Relaxed structures: Y4S4TeSe

In Y4S4TeSe, every Y atom was replaced by Sc, In or Lu. Each began in the structure of Y4S4TeSe, and the atoms and the lattice relaxed within its symmetry.

Y4S4TeSe (C2/m), relaxed in HISS+SOC:
{"group": "C2/m", "cell": {"a": 6.742, "b": 13.13, "c": 6.742, "beta": 104.63}, "sites": [["S", "4g", 0, 0.3003, 0], ["S", "4h", 0, 0.2046, 0.5], ["Se", "2a", 0, 0, 0], ["Te", "2d", 0, 0.5, 0.5], ["Y", "8j", 0.2406, 0.1626, 0.2448]]}

Sc4S4TeSe (C2/m), relaxed in PBEsol:
{"group": "C2/m", "cell": {"a": 6.318, "b": 12.035, "c": 6.321, "beta": 106.26}, "sites": [["S", "4g", 0, 0.3067, 0], ["S", "4h", 0, 0.1877, 0.5], ["Sc", "8j", 0.2394, 0.3321, 0.7432], ["Se", "2d", 0, 0.5, 0.5], ["Te", "2a", 0, 0, 0]]}

Sc4S4TeSe (C2/m), relaxed in r2SCAN:
{"group": "C2/m", "cell": {"a": 6.387, "b": 12.241, "c": 6.388, "beta": 105.93}, "sites": [["S", "4g", 0, 0.3083, 0], ["S", "4h", 0, 0.1964, 0.5], ["Sc", "8j", 0.2397, 0.1665, 0.2437], ["Se", "2a", 0, 0, 0], ["Te", "2d", 0, 0.5, 0.5]]}

Sc4S4TeSe (C2/m), relaxed in HISS+SOC:
{"group": "C2/m", "cell": {"a": 6.366, "b": 12.275, "c": 6.367, "beta": 105.76}, "sites": [["S", "4g", 0, 0.3012, 0], ["S", "4h", 0, 0.1943, 0.5], ["Sc", "8j", 0.2399, 0.3346, 0.7441], ["Se", "2d", 0, 0.5, 0.5], ["Te", "2a", 0, 0, 0]]}

In4S4TeSe (C2/m), unstable to distortion according to a learned potential, relaxed in HSE06:
{"group": "C2/m", "cell": {"a": 6.603, "b": 12.539, "c": 6.6, "beta": 107.89}, "sites": [["In", "8j", 0.2388, 0.1661, 0.2459], ["S", "4g", 0, 0.3033, 0], ["S", "4h", 0, 0.1995, 0.5], ["Se", "2a", 0, 0, 0], ["Te", "2d", 0, 0.5, 0.5]]}

In4S4TeSe (C2/m), unstable to distortion according to a learned potential, relaxed in PBEsol:
{"group": "C2/m", "cell": {"a": 6.588, "b": 12.436, "c": 6.587, "beta": 108.05}, "sites": [["In", "8j", 0.2386, 0.3333, 0.7453], ["S", "4g", 0, 0.3025, 0], ["S", "4h", 0, 0.1939, 0.5], ["Se", "2d", 0, 0.5, 0.5], ["Te", "2a", 0, 0, 0]]}

In4S4TeSe (C2/m), unstable to distortion according to a learned potential, relaxed in r2SCAN:
{"group": "C2/m", "cell": {"a": 6.615, "b": 12.521, "c": 6.613, "beta": 107.83}, "sites": [["In", "8j", 0.2389, 0.1663, 0.2456], ["S", "4g", 0, 0.3048, 0], ["S", "4h", 0, 0.1978, 0.5], ["Se", "2a", 0, 0, 0], ["Te", "2d", 0, 0.5, 0.5]]}

In4S4TeSe (C2/m), unstable to distortion according to a learned potential, relaxed in HISS+SOC:
{"group": "C2/m", "cell": {"a": 6.556, "b": 12.474, "c": 6.551, "beta": 107.71}, "sites": [["In", "8j", 0.2389, 0.166, 0.246], ["S", "4g", 0, 0.3027, 0], ["S", "4h", 0, 0.1997, 0.5], ["Se", "2a", 0, 0, 0], ["Te", "2d", 0, 0.5, 0.5]]}

Lu4S4TeSe (C2/m), relaxed in HSE06:
{"group": "C2/m", "cell": {"a": 6.636, "b": 12.852, "c": 6.637, "beta": 105.25}, "sites": [["Lu", "8j", 0.2403, 0.1639, 0.2445], ["S", "4g", 0, 0.3035, 0], ["S", "4h", 0, 0.2012, 0.5], ["Se", "2a", 0, 0, 0], ["Te", "2d", 0, 0.5, 0.5]]}

Lu4S4TeSe (C2/m), relaxed in PBEsol:
{"group": "C2/m", "cell": {"a": 6.556, "b": 12.572, "c": 6.557, "beta": 105.68}, "sites": [["Lu", "8j", 0.24, 0.1655, 0.2439], ["S", "4g", 0, 0.308, 0], ["S", "4h", 0, 0.1974, 0.5], ["Se", "2a", 0, 0, 0], ["Te", "2d", 0, 0.5, 0.5]]}

Lu4S4TeSe (C2/m), relaxed in HISS+SOC:
{"group": "C2/m", "cell": {"a": 6.617, "b": 12.842, "c": 6.617, "beta": 105.1}, "sites": [["Lu", "8j", 0.2404, 0.1634, 0.2446], ["S", "4g", 0, 0.3025, 0], ["S", "4h", 0, 0.202, 0.5], ["Se", "2a", 0, 0, 0], ["Te", "2d", 0, 0.5, 0.5]]}

Lu4S4TeSe (C2/m), held on the lattice of Y4S4TeSe, relaxed in HSE06:
{"group": "C2/m", "cell": {"a": 6.751, "b": 13.121, "c": 6.752, "beta": 104.8}, "sites": [["Lu", "8j", 0.2405, 0.3366, 0.7451], ["S", "4g", 0, 0.2942, 0], ["S", "4h", 0, 0.2019, 0.5], ["Se", "2d", 0, 0.5, 0.5], ["Te", "2a", 0, 0, 0]]}

Lu4S4TeSe (C2/m), held on the lattice of Y4S4TeSe, relaxed in PBEsol:
{"group": "C2/m", "cell": {"a": 6.697, "b": 12.907, "c": 6.699, "beta": 105.15}, "sites": [["Lu", "8j", 0.2402, 0.1645, 0.2447], ["S", "4g", 0, 0.3008, 0], ["S", "4h", 0, 0.2038, 0.5], ["Se", "2a", 0, 0, 0], ["Te", "2d", 0, 0.5, 0.5]]}

Lu4S4TeSe (C2/m), held on the lattice of Y4S4TeSe, relaxed in r2SCAN:
{"group": "C2/m", "cell": {"a": 6.766, "b": 13.107, "c": 6.767, "beta": 104.87}, "sites": [["Lu", "8j", 0.2404, 0.1639, 0.2451], ["S", "4g", 0, 0.2982, 0], ["S", "4h", 0, 0.2053, 0.5], ["Se", "2a", 0, 0, 0], ["Te", "2d", 0, 0.5, 0.5]]}

Lu4S4TeSe (C2/m), held on the lattice of Y4S4TeSe, relaxed in HISS+SOC:
{"group": "C2/m", "cell": {"a": 6.741, "b": 13.13, "c": 6.742, "beta": 104.63}, "sites": [["Lu", "8j", 0.2406, 0.1631, 0.2452], ["S", "4g", 0, 0.2969, 0], ["S", "4h", 0, 0.2068, 0.5], ["Se", "2a", 0, 0, 0], ["Te", "2d", 0, 0.5, 0.5]]}
